Relaxed point defects in Ga2SnMgN4 (I-4)

Each is one defect in a periodic cell, named by the atoms that it adds and removes. Nearby atoms may have rearranged, and its site needn't be the most stable one. Unless it was free, the lattice is the bulk crystal's, which may come from another functional.

One interstitial H atom (Ga10HMg5N20Sn5), relaxed in r2SCAN with the lattice free:
41
Lattice="7.0303 -2.3392 -4.6795 2.3718 7.0242 -4.6403 7.0069 -2.3117 4.6306" pbc="T T T"
Ga 9.422 2.37 -6.977
Mg 7.071 4.682 -6.985
N 8.204 1.311 -5.854
N 10.595 3.435 -5.826
N 5.892 3.455 -5.782
Ga 7.07 -2.289 -4.686
Sn 9.376 0.029 -4.686
Ga 11.768 2.379 -4.665
Ga 7.064 2.367 -4.636
Sn 4.696 4.713 -4.615
H 12.07 -0.439 -4.155
N 8.128 -1.138 -3.505
N 5.991 1.193 -3.482
N 10.69 1.178 -3.516
N 15.389 1.25 -3.511
N 3.439 3.528 -3.459
N 8.137 3.544 -3.487
N 12.808 3.558 -3.488
Mg 9.426 2.377 -2.365
Mg 9.391 -2.305 -2.341
Ga 7.062 0.024 -2.343
Mg 4.727 2.362 -2.324
Ga 7.073 4.719 -2.329
Ga 11.665 0.116 -2.196
N 12.885 -3.54 -1.223
N 5.891 -1.07 -1.201
N 10.547 -1.043 -1.152
N 3.537 1.09 -1.169
N 8.261 1.088 -1.203
N 5.906 3.643 -1.164
N 10.562 3.665 -1.183
Ga 4.646 -0.107 -0.095
Sn 7.192 2.438 -0.073
Sn 7.051 -2.329 -0.015
Sn 11.73 -2.309 0.003
Ga 9.382 0.032 0.016
N 5.695 1.312 1.054
N 3.619 -1.146 1.168
N 8.274 -1.11 1.158
Ga 9.359 -2.289 2.3
Mg 7.006 0.071 2.299
